Relaxed structures from a DFT study of rutile TiO2 with 1 Mg for Ti and 1 O vacancy in 8 formula units; lowest arrangement found, (110) film clamped to the lattice of SnO2

They can include metastable forms, forms that only their symmetry keeps from distorting, and reference structures, such as a clean host or a free molecule. Many lattices were held, and may come from another functional. Learned potentials proposed many of the starting structures, and made any amorphous part.

A crystal, started in the rutile structure (1 Mg, 15 O and 7 Ti atoms), loosely relaxed in PBEsol while clamped as a (110) film:
23
Lattice="4.4353 4.5483 -0.0183 4.702 -4.7019 0 -4.5735 0.072 -6.4144" pbc="T T T"
O -1.396 -1.332 -6.339
O 1.279 1.42 -6.331
Ti 2.111 2.423 -5.007
O 0.884 -0.902 -4.89
O 3.628 0.865 -4.829
O 0.714 3.766 -4.848
O -0.944 0.902 -4.733
Mg 2.228 -2.454 -4.612
Ti -0.056 -0.058 -3.586
Ti 4.402 0.018 -3.432
O 3.036 3.131 -3.252
O 1.292 1.335 -3.247
O 1.389 -3.304 -2.968
O 3.211 -1.42 -3.01
Ti 2.189 2.094 -1.917
Ti 2.353 -2.397 -1.645
O 3.625 0.837 -1.635
O 5.634 -1.071 -1.393
O 0.867 -0.932 -1.37
O 3.715 -3.698 -1.337
Ti 4.676 -0.156 -0.203
Ti 0.266 0.262 -0.143
O 1.56 1.502 -0.101

A crystal, started in the rutile structure (1 Mg, 15 O and 7 Ti atoms), relaxed in PBEsol while clamped as a (110) film:
23
Lattice="4.5051 4.4855 0.0553 4.702 -4.7019 0 -4.6084 0.1034 -6.4512" pbc="T T T"
Ti 0.277 -4.182 -6.363
O 1.405 1.281 -6.397
Ti 0.038 -0.064 -6.051
O 0.853 3.651 -5.186
Ti 2.107 2.378 -5.042
O -0.927 0.866 -4.928
O 3.812 0.767 -4.781
O 0.887 -0.924 -4.65
Mg 2.304 -2.468 -4.613
O 1.188 1.411 -3.349
O 3.003 3.163 -3.248
O 1.468 -3.323 -2.987
O 3.278 -1.513 -3.024
Ti 0.027 -0.204 -3.039
Ti 4.378 0.075 -2.918
Ti 1.917 2.283 -1.964
Ti 2.414 -2.437 -1.686
O 3.495 0.975 -1.705
O 5.471 -1.017 -1.622
O 0.919 -0.929 -1.643
O 3.826 -3.87 -1.496
O 6.181 -3.065 -0.06
O 3.305 -1.541 -0.008

A crystal, started in the rutile structure (1 Mg, 15 O and 7 Ti atoms), relaxed in r2SCAN+rVV10 while clamped as a (110) film:
23
Lattice="4.5178 4.4828 0.0494 4.6862 -4.6862 0 -4.605 0.0987 -6.4271" pbc="T T T"
Ti 0.277 -4.207 -6.339
Ti -0.006 -0.009 -6.07
O 0.859 3.65 -5.098
Ti 2.137 2.364 -5.02
O -0.932 0.898 -4.898
O 3.776 0.774 -4.791
O 0.869 -0.9 -4.67
Mg 2.285 -2.424 -4.61
O 1.224 1.391 -3.315
O 3.041 3.137 -3.242
Ti 0.042 -0.213 -3.05
O 1.445 -3.294 -3.01
O 3.258 -1.493 -3.026
Ti 4.395 0.062 -2.928
Ti 1.957 2.267 -1.939
Ti 2.409 -2.448 -1.688
O 5.489 -1.017 -1.638
O 0.897 -0.919 -1.607
O 3.548 0.942 -1.648
O 3.794 -3.856 -1.491
O 6.168 -3.071 -0.057
O 3.28 -1.513 -0.011
O 6.002 1.204 0.038

A crystal, started in the rutile structure (1 Mg, 15 O and 7 Ti atoms), relaxed in LDA while clamped as a (110) film:
23
Lattice="4.4211 4.4637 0.0373 4.6624 -4.6623 0 -4.5447 0.0964 -6.4031" pbc="T T T"
O 1.365 1.284 -6.37
Ti 0.318 -4.186 -6.339
Ti 0.142 -0.167 -6.018
O 0.817 3.615 -5.157
Ti 2.087 2.342 -5.005
O -0.86 0.756 -4.773
O 3.747 0.781 -4.776
O 0.942 -0.962 -4.653
Mg 2.334 -2.494 -4.567
O 1.171 1.424 -3.359
O 2.92 3.152 -3.249
Ti -0.138 -0.035 -3.07
O 1.471 -3.314 -2.961
O 3.261 -1.496 -3.01
Ti 4.311 0.099 -2.95
Ti 1.874 2.264 -1.944
O 3.417 1.006 -1.761
Ti 2.243 -2.247 -1.663
O 0.92 -0.901 -1.632
O 3.827 -3.849 -1.512
O 5.406 -0.994 -1.534
O 6.16 -3.073 -0.053
O 3.262 -1.522 -0.023
